Relaxed structures: LaMnOTe2

In LaMnOTe2, every La atom was replaced by Y, Ce, Nd or Lu. Each began in the structure of LaMnOTe2, and the atoms and the lattice relaxed within its symmetry.

LaMnOTe2 (C2/m), spin-polarized, relaxed in r2SCAN (VASP):
{"group": "C2/m", "cell": {"a": 12.337, "b": 4.127, "c": 9.19, "beta": 90.15}, "sites": [["La", "4i", 0.2257, 0, 0.3332], ["Mn", "2a", 0, 0, 0], ["Mn", "2d", 0, 0.5, 0.5], ["O", "4i", 0.1746, 0.5, 0.4446], ["Te", "4i", 0.0467, 0, 0.7029], ["Te", "4i", 0.1457, 0.5, 0.0312]]}

LuMnOTe2 (C2/m), spin-polarized, relaxed in r2SCAN (VASP):
{"group": "C2/m", "cell": {"a": 11.927, "b": 3.843, "c": 9.668, "beta": 96.79}, "sites": [["Lu", "4i", 0.2154, 0, 0.3553], ["Mn", "2a", 0, 0, 0], ["Mn", "2d", 0, 0.5, 0.5], ["O", "4i", 0.1739, 0.5, 0.4474], ["Te", "4i", 0.0616, 0, 0.707], ["Te", "4i", 0.1527, 0.5, 0.0738]]}

LuMnOTe2 (C2/m), held on the lattice of LaMnOTe2, spin-polarized, relaxed in PBEsol (VASP):
{"group": "C2/m", "cell": {"a": 12.002, "b": 4.053, "c": 8.993, "beta": 90.29}, "sites": [["Lu", "4i", 0.2228, 0, 0.3521], ["Mn", "2a", 0, 0, 0], ["Mn", "2d", 0, 0.5, 0.5], ["O", "4i", 0.181, 0.5, 0.4435], ["Te", "4i", 0.0486, 0, 0.7053], ["Te", "4i", 0.1461, 0.5, 0.0459]]}
